Relaxed point defects in GeSn2N4 (Fd-3m)

Each is one defect in a periodic cell, named by the atoms that it adds and removes. Nearby atoms may have rearranged, and its site needn't be the most stable one. Unless it was free, the lattice is the bulk crystal's, which may come from another functional.

Ge in place of one N atom (Ge13N47Sn24, charge +5), loosely relaxed in r2SCAN+rVV10:
84
Lattice="-8.7443 -4.3722 4.3722 -4.3722 4.3722 8.7443 -4.3722 8.7443 -4.3722" pbc="T T T"
N -6.604 6.55 -2.092
Sn -4.385 6.541 -2.144
Sn -6.661 8.71 -2.085
Sn -8.482 4.304 -0.087
Sn -2.269 2.286 -0.019
N -11.236 4.434 0.043
Sn -6.426 6.564 0.046
N -4.333 6.623 -0.001
N -4.359 2.151 0.063
N -6.451 4.423 0.067
N -6.57 8.704 0.056
N -8.989 6.449 0.168
Ge -13.045 4.937 0.557
Ge -7.651 1.102 1.114
Ge -7.65 9.882 1.103
Ge -10.549 5.68 1.307
N -8.988 4.554 2.072
Sn -10.905 0.036 2.185
N -8.753 0.013 2.215
N -4.397 0.028 2.182
N -2.2 2.131 2.158
N -10.968 2.197 2.158
N -6.55 2.249 2.206
Sn -4.343 2.2 2.231
Sn -6.426 4.376 2.201
N -4.326 4.353 2.223
N -6.382 6.53 2.181
N -13.263 4.287 2.277
N -8.762 8.748 2.252
Sn -8.363 6.717 2.368
Ge -5.546 -1.081 3.268
Ge -9.883 3.275 3.312
Ge -5.355 7.716 3.339
N -8.881 -2.095 4.278
N -6.552 4.375 4.328
N -10.915 0.036 4.356
Sn -8.76 0.028 4.378
N -6.591 0.009 4.43
N -8.732 2.202 4.39
Sn -6.579 2.206 4.35
N -4.404 2.215 4.375
Sn -13.092 4.407 4.379
Sn -4.336 4.38 4.375
N -10.932 4.465 4.388
N -13.036 6.55 4.362
N -8.75 6.623 4.391
N -10.894 8.734 4.351
Sn -8.742 8.804 4.435
N -6.558 8.779 4.386
N -8.711 10.926 4.399
Sn -10.881 6.608 4.505
Ge -11.987 1.123 5.485
Ge -7.622 5.461 5.508
Ge -12.047 9.863 5.476
N -8.674 -0.002 6.537
N -6.593 2.154 6.498
N -13.064 4.421 6.542
N -4.343 4.393 6.524
Sn -13.136 6.544 6.544
Sn -6.536 0.065 6.574
N -10.883 2.235 6.588
Sn -8.747 2.203 6.561
Sn -10.919 4.386 6.581
N -8.722 4.368 6.634
N -15.274 6.614 6.598
N -10.943 6.564 6.595
N -6.564 6.607 6.572
N -13.142 8.723 6.59
N -8.711 8.774 6.565
Ge -5.445 3.19 7.535
Ge -9.819 -1.1 7.63
Ge -9.775 7.638 7.652
Sn -10.917 2.188 8.745
N -8.722 2.257 8.731
N -10.933 4.366 8.739
N -13.14 6.616 8.726
N -10.908 0.024 8.754
N -13.063 2.17 8.769
Sn -8.818 4.398 8.781
N -6.206 4.414 8.803
Sn -15.288 6.566 8.76
Sn -10.924 0.02 10.905
Sn -13.152 2.226 10.891
N -10.972 2.16 10.909

Ge in place of one N atom (Ge13N47Sn24, charge +7), loosely relaxed in r2SCAN+rVV10:
84
Lattice="-8.7443 -4.3722 4.3722 -4.3722 4.3722 8.7443 -4.3722 8.7443 -4.3722" pbc="T T T"
Sn -4.388 6.487 -2.075
N -6.61 6.567 -2.071
Sn -6.586 8.739 -2.07
N -4.342 2.181 0.039
Sn -2.231 2.243 0.001
Sn -8.666 4.337 0.012
N -11.106 4.459 -0.014
N -4.326 6.598 0.044
N -6.556 4.41 0.063
N -9.071 6.541 0.125
Sn -6.422 6.539 0.079
N -6.566 8.692 0.053
Ge -12.957 4.603 0.585
Ge -7.634 1.086 1.118
Ge -7.653 9.847 1.096
N -4.264 0.139 2.074
N -2.149 2.157 2.149
N -8.769 4.495 2.143
Sn -10.912 0.034 2.206
N -8.749 -0.03 2.239
N -10.968 2.2 2.151
N -6.513 2.184 2.232
Sn -4.318 2.265 2.185
Sn -6.547 4.362 2.203
N -4.384 4.374 2.201
N -6.511 6.538 2.195
N -13.241 4.223 2.332
Sn -8.554 6.625 2.295
N -8.781 8.741 2.282
Ge -5.291 -0.874 3.138
Ge -9.868 3.338 3.258
Ge -5.411 7.691 3.292
Ge -6.726 -2.381 4.306
Sn -6.59 2.269 4.347
Sn -4.347 4.392 4.324
N -8.623 -2.283 4.372
N -10.887 -0.01 4.367
Sn -8.777 0.093 4.366
N -8.725 2.217 4.381
N -4.423 2.18 4.356
Sn -13.073 4.4 4.408
N -6.526 4.394 4.354
N -10.92 4.488 4.378
N -13.01 6.561 4.371
N -8.754 6.637 4.388
N -10.867 8.774 4.392
Sn -8.708 8.79 4.433
N -6.559 8.757 4.414
N -8.686 11.091 4.404
N -6.581 -0.234 4.463
Sn -10.868 6.634 4.568
Ge -11.993 1.102 5.498
Ge -7.626 5.466 5.491
Ge -12.058 9.872 5.527
N -8.622 0 6.507
Sn -8.763 2.219 6.546
N -6.605 2.204 6.473
N -4.306 4.426 6.464
Sn -6.513 0.165 6.644
N -10.877 2.219 6.572
N -13.067 4.412 6.553
Sn -10.926 4.372 6.584
N -8.725 4.371 6.606
N -15.27 6.548 6.598
Sn -13.105 6.543 6.591
N -10.941 6.546 6.629
N -6.541 6.603 6.603
N -13.162 8.717 6.625
N -8.71 8.762 6.567
Ge -5.451 3.251 7.472
Ge -9.766 -1.108 7.616
Ge -9.819 7.663 7.688
N -10.909 0.025 8.708
N -13.05 2.176 8.736
Sn -10.906 2.182 8.708
N -8.739 2.257 8.747
Sn -8.769 4.427 8.717
N -10.9 4.332 8.767
N -6.222 4.432 8.783
Sn -15.249 6.51 8.759
N -13.127 6.592 8.753
Sn -10.908 -0.095 10.812
Sn -13.179 2.216 10.824
N -10.902 2.203 11.093

Ge in place of one N atom (Ge13N47Sn24, charge -1), loosely relaxed in r2SCAN+rVV10:
84
Lattice="-8.7443 -4.3722 4.3722 -4.3722 4.3722 8.7443 -4.3722 8.7443 -4.3722" pbc="T T T"
Sn -4.389 6.528 -2.178
N -6.54 6.582 -2.157
N -10.945 4.263 -0.117
N -8.67 6.547 -0.051
N -4.362 2.164 0.019
Sn -2.223 2.197 -0.022
Sn -8.773 4.404 0.021
N -6.579 4.403 0.011
Sn -6.541 6.565 -0.014
N -4.384 6.586 -0.017
N -6.521 8.728 -0.027
Ge -12.264 5.222 0.849
Ge -7.648 1.101 1.095
Ge -7.606 9.862 1.085
N -4.358 0.023 2.148
N -2.197 2.154 2.15
Ge -10.994 6.498 2.119
Sn -10.905 0.023 2.207
N -8.754 -0.012 2.214
Sn -2.223 -0.022 2.19
N -10.96 2.177 2.152
N -6.508 2.205 2.179
Sn -4.355 2.182 2.189
N -13.23 4.263 2.168
N -8.669 4.327 2.169
N -4.384 4.348 2.197
Sn -6.543 4.351 2.161
N -6.521 6.534 2.16
Sn -8.609 6.617 2.238
N -8.667 8.817 2.231
Ge -5.461 -1.089 3.276
Ge -9.827 3.277 3.285
Ge -5.441 7.667 3.28
N -8.858 -2.202 4.256
N -6.566 0.064 4.325
Sn -6.569 2.189 4.336
N -4.385 2.211 4.342
N -6.531 4.35 4.342
Sn -13.092 4.403 4.34
N -10.899 -0.012 4.359
Sn -8.708 -0.041 4.406
N -8.72 2.147 4.393
N -10.944 4.327 4.444
Sn -4.377 4.368 4.364
N -13.163 6.547 4.443
N -8.681 6.603 4.433
N -10.882 8.817 4.446
Sn -8.717 8.758 4.396
N -6.548 8.762 4.409
N -8.717 10.925 4.396
Sn -10.878 6.617 4.502
Ge -12.018 1.101 5.465
Ge -7.627 5.468 5.486
Ge -12.027 9.862 5.507
N -8.787 0.063 6.548
Sn -8.777 2.188 6.544
N -6.593 2.217 6.52
N -13.101 4.403 6.534
N -4.357 4.39 6.529
Sn -6.492 0.139 6.621
N -10.934 2.205 6.605
N -8.77 4.349 6.582
Sn -10.951 4.351 6.569
N -10.953 6.534 6.591
N -15.27 6.582 6.573
Sn -13.127 6.565 6.572
N -6.535 6.589 6.577
N -13.14 8.728 6.592
N -8.704 8.761 6.565
Ge -5.468 3.284 7.645
Ge -9.838 -1.089 7.652
Ge -9.833 7.666 7.671
N -8.771 2.211 8.728
N -10.916 4.348 8.729
Sn -8.75 4.368 8.736
Sn -15.291 6.528 8.723
N -13.129 6.586 8.729
N -10.966 0.023 8.755
N -13.094 2.165 8.751
Sn -10.924 2.182 8.758
N -6.584 4.39 8.756
Sn -10.923 -0.022 10.89
Sn -13.135 2.196 10.89
N -10.963 2.154 10.916

Ge in place of one N atom (Ge13N47Sn24, charge -3), loosely relaxed in r2SCAN+rVV10:
84
Lattice="-8.7443 -4.3722 4.3722 -4.3722 4.3722 8.7443 -4.3722 8.7443 -4.3722" pbc="T T T"
Sn -4.39 6.509 -2.152
N -6.55 6.562 -2.159
Sn -6.604 8.725 -2.153
N -10.816 4.22 -0.153
N -8.669 6.54 -0.066
N -4.371 2.189 0.031
Sn -2.224 2.232 -0.01
Sn -8.743 4.379 -0.002
N -6.577 4.395 0.02
Sn -6.556 6.564 -0.002
N -4.4 6.558 0.019
N -6.554 8.721 -0.001
Ge -12.502 4.975 0.611
Ge -7.63 1.109 1.093
Ge -7.628 9.845 1.098
Ge -11.145 6.412 1.969
Sn -10.905 0.023 2.208
N -8.745 0.025 2.194
N -4.365 0.033 2.172
N -10.948 2.171 2.165
N -6.503 2.215 2.202
Sn -4.358 2.189 2.205
N -2.2 2.173 2.165
N -8.669 4.31 2.169
Sn -6.555 4.36 2.184
N -4.388 4.356 2.212
N -6.568 6.532 2.167
Sn -8.713 6.583 2.193
N -8.68 8.787 2.231
Sn -10.869 8.852 2.244
N -13.266 4.22 2.297
Ge -5.464 -1.076 3.292
Ge -9.823 3.276 3.29
Ge -5.45 7.66 3.273
N -8.885 -2.064 4.228
N -6.558 0.096 4.323
N -10.92 0.025 4.368
Sn -8.717 0.014 4.396
N -8.695 2.175 4.417
Sn -6.531 2.217 4.395
N -4.367 2.224 4.351
N -10.944 4.31 4.444
Sn -13.114 4.379 4.37
N -6.526 4.368 4.351
Sn -4.36 4.39 4.355
N -13.179 6.541 4.444
Sn -10.92 6.583 4.4
N -8.708 6.577 4.406
Sn -8.715 8.713 4.398
N -6.539 8.744 4.406
N -10.882 8.787 4.433
N -8.677 10.835 4.436
Ge -12.02 1.11 5.482
Ge -7.634 5.477 5.479
Ge -12.014 9.845 5.485
N -13.092 4.395 6.536
N -4.315 4.433 6.461
N -10.946 6.533 6.545
Sn -15.267 8.725 6.51
N -8.79 0.097 6.554
N -10.911 2.216 6.61
Sn -8.718 2.217 6.582
N -6.525 2.245 6.587
Sn -10.929 4.361 6.558
N -8.762 4.368 6.587
N -15.272 6.562 6.563
Sn -13.115 6.564 6.557
N -6.544 6.593 6.569
N -13.114 8.721 6.559
N -8.707 8.743 6.574
Ge -9.821 -1.075 7.648
Ge -9.84 7.659 7.663
Ge -5.316 3.424 7.797
N -10.941 0.033 8.748
N -13.082 2.189 8.742
N -8.761 2.224 8.746
N -10.901 4.356 8.725
Sn -15.265 6.509 8.723
N -13.094 6.557 8.713
Sn -10.907 2.19 8.755
Sn -8.758 4.39 8.753
N -6.652 4.433 8.798
Sn -13.123 2.232 10.889
N -10.948 2.173 10.913

Ge in place of one N atom (Ge13N47Sn24, charge +2, atomic moments summing to 0.7 μB), loosely relaxed in r2SCAN+rVV10:
84
Lattice="-8.7443 -4.3722 4.3722 -4.3722 4.3722 8.7443 -4.3722 8.7443 -4.3722" pbc="T T T"
Sn -4.363 6.56 -2.167
N -6.595 6.564 -2.12
N -10.97 4.213 -0.158
N -4.38 2.17 0.017
Sn -2.239 2.2 -0.029
Sn -8.797 4.381 0.026
N -6.618 4.423 0.013
Sn -6.497 6.551 0.012
N -4.367 6.604 -0.02
N -6.554 8.689 -0.036
N -9.072 6.555 0.189
Ge -12.317 5.169 0.79
Ge -7.649 1.091 1.077
Ge -7.624 9.852 1.066
Ge -10.677 6.518 1.551
N -4.376 0.011 2.146
N -2.196 2.143 2.149
N -10.944 2.192 2.132
Sn -6.517 4.318 2.139
Sn -10.898 0.028 2.197
N -8.751 -0.018 2.197
Sn -2.233 -0.03 2.174
N -6.529 2.195 2.188
Sn -4.353 2.174 2.189
N -13.22 4.297 2.177
N -4.377 4.337 2.182
N -8.705 4.451 2.178
N -6.399 6.527 2.16
N -8.673 8.777 2.261
Sn -8.376 6.648 2.478
Ge -5.545 -1.047 3.209
Ge -9.831 3.29 3.261
Ge -5.363 7.7 3.292
N -8.871 -2.203 4.248
Sn -6.586 2.221 4.337
N -4.405 2.197 4.34
Sn -13.107 4.405 4.346
N -10.94 4.446 4.343
N -6.538 4.373 4.321
Sn -4.369 4.369 4.344
N -13.023 6.556 4.325
N -10.903 -0.013 4.354
Sn -8.74 -0.022 4.372
N -6.602 0.05 4.363
N -8.735 2.168 4.375
Sn -10.854 6.602 4.425
N -6.556 8.745 4.39
N -10.895 8.758 4.387
N -8.733 10.942 4.4
N -8.705 6.625 4.5
Sn -8.746 8.81 4.452
Ge -12.01 1.096 5.457
Ge -7.609 5.444 5.523
Ge -12.057 9.855 5.487
N -8.682 0.014 6.522
Sn -8.773 2.187 6.534
N -6.59 2.237 6.51
N -13.064 4.434 6.513
Sn -10.92 4.384 6.545
N -4.358 4.39 6.507
N -15.236 6.559 6.506
Sn -13.079 6.594 6.549
N -10.929 6.563 6.538
Sn -6.472 0.189 6.63
N -10.915 2.223 6.559
N -8.765 4.343 6.574
N -6.542 6.592 6.572
N -13.144 8.751 6.597
N -8.707 8.796 6.58
Ge -9.822 -1.092 7.604
Ge -5.471 3.305 7.631
Ge -9.834 7.67 7.657
N -10.943 0.016 8.713
N -13.071 2.165 8.74
Sn -10.923 2.186 8.729
N -8.765 2.202 8.707
N -10.915 4.353 8.704
Sn -8.756 4.369 8.727
Sn -15.282 6.497 8.676
N -13.121 6.59 8.715
N -6.589 4.391 8.754
Sn -10.929 -0.033 10.853
Sn -13.141 2.19 10.877
N -10.976 2.153 10.884

Ge in place of one N atom (Ge13N47Sn24, charge +4, atomic moments summing to 0.7 μB), loosely relaxed in r2SCAN+rVV10:
84
Lattice="-8.7443 -4.3722 4.3722 -4.3722 4.3722 8.7443 -4.3722 8.7443 -4.3722" pbc="T T T"
Sn -4.387 6.54 -2.139
N -6.603 6.569 -2.07
Sn -6.657 8.717 -2.087
Sn -8.52 4.313 -0.074
Sn -2.26 2.276 -0.017
N -11.2 4.366 -0.025
N -4.341 6.621 0.007
N -6.56 8.709 0.046
N -4.36 2.154 0.055
N -6.476 4.42 0.069
Sn -6.442 6.569 0.062
N -9.004 6.455 0.171
Ge -13.003 4.925 0.55
Ge -7.651 1.105 1.11
Ge -7.63 9.891 1.101
Ge -10.615 5.666 1.303
N -8.991 4.549 2.08
Sn -10.902 0.041 2.192
N -8.749 0.01 2.217
N -4.399 0.031 2.184
N -2.206 2.136 2.155
N -10.967 2.196 2.156
N -6.555 2.248 2.213
Sn -4.354 2.209 2.221
Sn -6.465 4.381 2.214
N -4.348 4.362 2.215
N -6.432 6.535 2.19
Sn -10.887 8.749 2.233
N -13.26 4.281 2.27
N -8.719 8.801 2.253
Sn -8.433 6.744 2.375
Ge -5.549 -1.085 3.27
Ge -9.88 3.272 3.312
Ge -5.371 7.714 3.327
N -8.871 -2.105 4.273
N -6.549 4.363 4.342
N -10.91 0.031 4.362
Sn -8.75 0.022 4.385
N -6.586 -0.001 4.438
N -8.725 2.198 4.395
Sn -6.564 2.189 4.365
N -4.394 2.218 4.364
Sn -13.087 4.41 4.377
Sn -4.342 4.379 4.367
N -10.93 4.468 4.379
N -13.036 6.554 4.352
Sn -10.868 6.632 4.433
N -8.715 6.62 4.428
N -10.901 8.782 4.404
Sn -8.746 8.806 4.445
N -6.554 8.778 4.395
N -8.712 10.929 4.407
Ge -11.991 1.124 5.485
Ge -7.612 5.465 5.516
Ge -12.042 9.88 5.499
N -8.672 -0.007 6.541
N -6.589 2.123 6.507
N -13.062 4.422 6.54
N -4.351 4.386 6.516
Sn -13.113 6.557 6.533
N -10.88 2.238 6.584
Sn -8.737 2.192 6.571
Sn -10.906 4.395 6.564
N -8.713 4.36 6.639
N -15.253 6.612 6.582
N -10.933 6.567 6.558
N -6.551 6.609 6.583
N -13.143 8.733 6.596
N -8.706 8.779 6.579
Ge -5.448 3.177 7.537
Ge -9.818 -1.098 7.626
Ge -9.789 7.642 7.646
N -10.913 0.029 8.743
Sn -10.922 2.195 8.739
N -8.729 2.262 8.741
N -10.933 4.372 8.732
Sn -15.285 6.553 8.743
N -13.131 6.611 8.722
N -13.071 2.172 8.761
Sn -8.816 4.398 8.783
N -6.204 4.412 8.803
Sn -10.923 0.011 10.896
Sn -13.149 2.221 10.887
N -10.975 2.159 10.901

Ge in place of one N atom (Ge13N47Sn24, charge +6, atomic moments summing to 0.6 μB), loosely relaxed in r2SCAN+rVV10:
84
Lattice="-8.7443 -4.3722 4.3722 -4.3722 4.3722 8.7443 -4.3722 8.7443 -4.3722" pbc="T T T"
Sn -4.394 6.488 -2.073
N -6.612 6.579 -2.056
Sn -6.588 8.743 -2.066
N -4.344 2.182 0.03
Sn -2.227 2.244 -0.001
Sn -8.657 4.34 0.009
N -11.096 4.465 -0.009
Ge -11.083 6.375 -0.012
N -4.339 6.6 0.048
N -6.551 4.408 0.066
Sn -6.444 6.548 0.095
N -9.049 6.551 0.092
N -6.56 8.702 0.053
Ge -12.957 4.594 0.573
Ge -7.634 1.092 1.115
Ge -7.641 9.856 1.111
N -4.268 0.144 2.07
N -2.16 2.159 2.143
N -8.767 4.484 2.14
Sn -10.915 0.033 2.202
N -8.751 -0.026 2.235
N -10.968 2.2 2.152
N -6.518 2.189 2.236
Sn -4.331 2.275 2.179
Sn -6.563 4.372 2.223
N -4.39 4.385 2.203
N -6.558 6.542 2.204
N -13.24 4.228 2.329
Sn -8.639 6.629 2.3
Sn -10.887 8.802 2.279
N -8.75 8.776 2.277
Ge -5.303 -0.88 3.12
Ge -9.862 3.331 3.26
Ge -5.427 7.688 3.286
Sn -4.349 4.386 4.33
N -8.618 -2.284 4.375
N -6.575 -0.206 4.431
N -10.893 -0.006 4.365
Sn -8.781 0.096 4.363
N -8.716 2.216 4.386
Sn -6.568 2.241 4.362
N -4.405 2.184 4.352
Sn -13.076 4.403 4.411
N -6.522 4.377 4.37
N -10.92 4.473 4.375
N -13.025 6.564 4.368
N -8.726 6.628 4.418
N -10.872 8.802 4.424
Sn -8.712 8.787 4.43
N -6.558 8.763 4.416
N -8.681 11.105 4.409
Sn -10.868 6.631 4.481
Ge -11.997 1.11 5.499
Ge -7.618 5.471 5.496
Ge -12.045 9.876 5.533
N -8.642 0 6.504
N -6.597 2.142 6.483
N -4.309 4.415 6.474
N -10.871 2.223 6.57
Sn -8.744 2.203 6.56
N -13.066 4.411 6.555
Sn -10.913 4.381 6.564
N -8.712 4.361 6.61
N -10.933 6.547 6.584
N -15.251 6.567 6.601
Sn -13.086 6.551 6.575
N -6.527 6.606 6.613
N -13.155 8.722 6.626
N -8.707 8.767 6.568
Ge -5.46 3.224 7.469
Ge -9.774 -1.106 7.612
Ge -9.826 7.662 7.669
N -10.911 0.029 8.711
N -13.059 2.175 8.739
Sn -10.914 2.186 8.703
Sn -8.771 4.425 8.715
N -13.12 6.593 8.746
N -8.745 2.259 8.757
N -10.902 4.338 8.761
N -6.221 4.425 8.78
Sn -15.244 6.511 8.758
Sn -10.902 -0.079 10.821
Sn -13.167 2.214 10.836
N -10.916 2.192 11.096

Ge in place of one N atom (Ge13N47Sn24, charge -2, atomic moments summing to 0.7 μB), loosely relaxed in r2SCAN+rVV10:
84
Lattice="-8.7443 -4.3722 4.3722 -4.3722 4.3722 8.7443 -4.3722 8.7443 -4.3722" pbc="T T T"
Sn -6.606 8.72 -2.155
Sn -4.396 6.51 -2.145
N -6.572 6.551 -2.149
N -10.819 4.222 -0.155
N -4.371 2.189 0.036
Sn -2.225 2.231 -0.008
Sn -8.745 4.375 0
N -6.582 4.405 0.025
N -8.725 6.546 0.018
Sn -6.565 6.571 0.009
N -4.403 6.561 0.022
N -6.554 8.722 -0.001
Ge -12.538 4.939 0.575
Ge -7.631 1.107 1.092
Ge -7.639 9.836 1.092
Ge -11.184 6.404 1.928
Sn -10.905 0.027 2.208
N -8.746 0.024 2.192
N -4.369 0.026 2.179
N -10.949 2.179 2.164
N -6.511 2.219 2.203
Sn -4.357 2.184 2.207
N -2.198 2.169 2.168
N -8.681 4.352 2.173
Sn -6.544 4.359 2.181
N -4.385 4.352 2.213
N -6.553 6.535 2.177
N -8.697 8.761 2.233
N -13.267 4.222 2.294
Sn -8.675 6.574 2.256
Ge -5.481 -1.07 3.294
Ge -9.828 3.285 3.285
Ge -5.438 7.666 3.278
N -8.883 -2.065 4.229
N -6.566 0.095 4.331
N -6.525 4.368 4.349
N -10.921 0.023 4.367
Sn -8.724 0.022 4.389
N -8.704 2.186 4.408
Sn -6.54 2.218 4.393
N -4.375 2.218 4.353
Sn -13.113 4.375 4.367
N -10.94 4.353 4.432
Sn -4.356 4.388 4.355
N -13.094 6.546 4.387
Sn -10.857 6.576 4.439
N -8.692 6.582 4.422
Sn -8.712 8.733 4.4
N -6.54 8.748 4.404
N -10.88 8.761 4.417
N -8.679 10.842 4.434
Ge -12.021 1.107 5.482
Ge -7.617 5.465 5.496
Ge -12.021 9.836 5.474
N -8.782 0.096 6.546
N -13.088 4.404 6.53
N -4.317 4.429 6.459
N -15.262 6.552 6.541
Sn -13.105 6.571 6.548
Sn -15.268 8.72 6.506
Sn -6.507 0.118 6.607
N -10.91 2.219 6.602
Sn -8.72 2.218 6.572
N -6.529 2.247 6.584
Sn -10.932 4.359 6.569
N -8.764 4.368 6.588
N -10.936 6.535 6.56
N -6.541 6.595 6.572
N -13.114 8.722 6.558
N -8.709 8.748 6.573
Ge -9.819 -1.07 7.632
Ge -9.835 7.666 7.675
Ge -5.332 3.413 7.781
N -10.934 0.026 8.744
N -13.077 2.189 8.742
N -8.76 2.218 8.738
N -10.901 4.352 8.728
Sn -15.258 6.51 8.718
N -13.091 6.561 8.71
Sn -10.906 2.184 8.755
Sn -8.759 4.388 8.757
N -6.654 4.428 8.797
Sn -13.121 2.231 10.888
N -10.945 2.169 10.915

Sn in place of one N atom (Ge12N47Sn25, charge +1), loosely relaxed in r2SCAN+rVV10:
84
Lattice="-8.7443 -4.3722 4.3722 -4.3722 4.3722 8.7443 -4.3722 8.7443 -4.3722" pbc="T T T"
Sn -4.387 6.509 -2.14
N -6.601 6.566 -2.112
N -10.855 4.199 -0.169
N -4.393 2.19 0.036
Sn -2.252 2.231 -0.027
Sn -8.749 4.354 -0.001
N -6.6 4.407 0.036
Sn -6.543 6.561 0.019
N -4.39 6.583 0.008
N -6.556 8.71 -0.018
N -8.873 6.54 0.105
Ge -12.7 4.746 0.466
Ge -7.63 1.094 1.079
Ge -7.615 9.858 1.065
Sn -11.141 6.508 1.291
Sn -10.877 0.037 2.216
N -8.722 0.012 2.205
N -4.381 0.04 2.161
Sn -2.247 -0.017 2.206
N -10.935 2.185 2.156
N -6.537 2.191 2.24
Sn -4.36 2.201 2.193
N -2.194 2.172 2.161
N -13.258 4.234 2.247
Sn -6.56 4.354 2.179
N -4.399 4.359 2.19
N -8.755 4.476 2.168
N -6.487 6.548 2.172
Sn -8.528 6.669 2.332
N -8.672 8.796 2.252
Sn -10.771 9.053 2.398
Ge -5.455 -1.074 3.208
Ge -9.834 3.304 3.26
Ge -5.381 7.686 3.274
N -8.9 -2.092 4.219
N -4.405 2.192 4.341
Sn -13.11 4.384 4.344
N -6.536 4.372 4.329
Sn -4.349 4.39 4.32
N -10.935 4.454 4.332
N -13.025 6.549 4.325
N -10.91 0.021 4.378
Sn -8.754 0.036 4.374
N -8.694 2.182 4.401
Sn -6.545 2.232 4.397
Sn -10.865 6.63 4.398
N -8.709 6.596 4.42
N -6.512 8.736 4.403
N -8.684 10.816 4.431
N -6.567 -0.137 4.501
Sn -8.675 8.726 4.481
N -10.868 8.788 4.462
Ge -12.025 1.11 5.467
Ge -7.611 5.457 5.496
Ge -12.049 9.866 5.503
N -4.31 4.429 6.406
N -8.596 -0.009 6.539
N -13.058 4.418 6.502
Sn -10.911 4.383 6.531
N -15.231 6.553 6.506
Sn -13.079 6.579 6.538
N -10.925 6.557 6.526
N -10.886 2.217 6.558
Sn -8.734 2.219 6.56
N -6.536 2.327 6.57
N -8.767 4.364 6.561
N -6.547 6.598 6.559
N -13.12 8.731 6.569
N -8.693 8.754 6.61
Ge -9.802 -1.088 7.617
Ge -5.356 3.428 7.741
Ge -9.843 7.664 7.674
N -10.915 0.021 8.702
N -13.056 2.189 8.724
Sn -10.905 2.193 8.727
N -8.759 2.207 8.714
N -10.907 4.358 8.701
Sn -8.779 4.392 8.733
Sn -15.249 6.484 8.687
N -13.085 6.566 8.712
N -6.693 4.428 8.788
Sn -10.893 -0.031 10.847
Sn -13.128 2.223 10.865
N -10.939 2.167 10.893

Sn in place of one N atom (Ge12N47Sn25, charge +3), loosely relaxed in r2SCAN+rVV10:
84
Lattice="-8.7443 -4.3722 4.3722 -4.3722 4.3722 8.7443 -4.3722 8.7443 -4.3722" pbc="T T T"
Sn -4.38 6.538 -2.155
N -6.597 6.577 -2.111
N -10.964 4.208 -0.16
N -4.388 2.162 0.018
Sn -2.26 2.208 -0.045
Sn -8.77 4.366 0.013
N -6.607 4.408 0.025
Sn -6.528 6.554 0.013
N -4.382 6.602 -0.013
N -6.549 8.703 -0.026
N -8.911 6.549 0.097
Ge -12.433 5.05 0.722
Ge -7.642 1.081 1.077
Ge -7.614 9.859 1.066
Sn -10.816 6.68 1.315
N -4.364 0.032 2.118
N -10.947 2.195 2.137
N -2.193 2.152 2.144
Sn -10.882 0.041 2.213
N -8.735 -0.022 2.212
Sn -2.234 -0.018 2.189
N -6.538 2.173 2.222
Sn -4.354 2.191 2.177
N -13.236 4.268 2.193
Sn -6.539 4.326 2.153
N -4.392 4.341 2.18
N -8.754 4.51 2.168
N -6.416 6.537 2.166
N -8.694 8.8 2.273
Sn -8.397 6.679 2.446
Sn -10.822 9.086 2.463
Ge -5.466 -1.084 3.131
Ge -9.842 3.303 3.253
Ge -5.363 7.693 3.291
N -8.904 -2.216 4.224
N -4.421 2.179 4.339
N -6.543 4.359 4.32
Sn -4.37 4.368 4.334
N -10.94 4.457 4.333
N -13.023 6.551 4.33
N -10.896 -0.008 4.369
Sn -8.744 -0.02 4.376
N -8.713 2.154 4.369
Sn -6.57 2.204 4.358
Sn -13.108 4.396 4.359
Sn -10.869 6.616 4.423
N -6.539 8.743 4.404
N -8.732 10.941 4.4
N -6.568 -0.165 4.463
N -8.722 6.619 4.471
N -10.873 8.779 4.497
Sn -8.698 8.776 4.5
Ge -12.025 1.099 5.455
Ge -7.614 5.445 5.507
Ge -12.069 9.874 5.529
N -8.605 -0.014 6.531
N -10.916 2.22 6.55
Sn -8.797 2.205 6.511
N -6.601 2.314 6.512
N -13.064 4.427 6.518
Sn -10.925 4.395 6.548
N -4.345 4.396 6.5
N -15.234 6.556 6.511
Sn -13.079 6.583 6.55
N -10.931 6.561 6.538
N -8.772 4.349 6.563
N -6.553 6.594 6.555
N -13.15 8.736 6.598
N -8.689 8.784 6.608
Ge -9.816 -1.108 7.613
Ge -5.455 3.34 7.642
Ge -9.84 7.663 7.665
N -10.943 0.006 8.701
N -13.066 2.159 8.734
Sn -10.919 2.179 8.718
N -8.757 2.195 8.695
N -10.909 4.346 8.706
Sn -8.748 4.367 8.711
Sn -15.278 6.491 8.68
N -13.116 6.583 8.722
N -6.578 4.398 8.762
Sn -10.922 -0.044 10.842
N -10.963 2.141 10.873
Sn -13.149 2.193 10.859
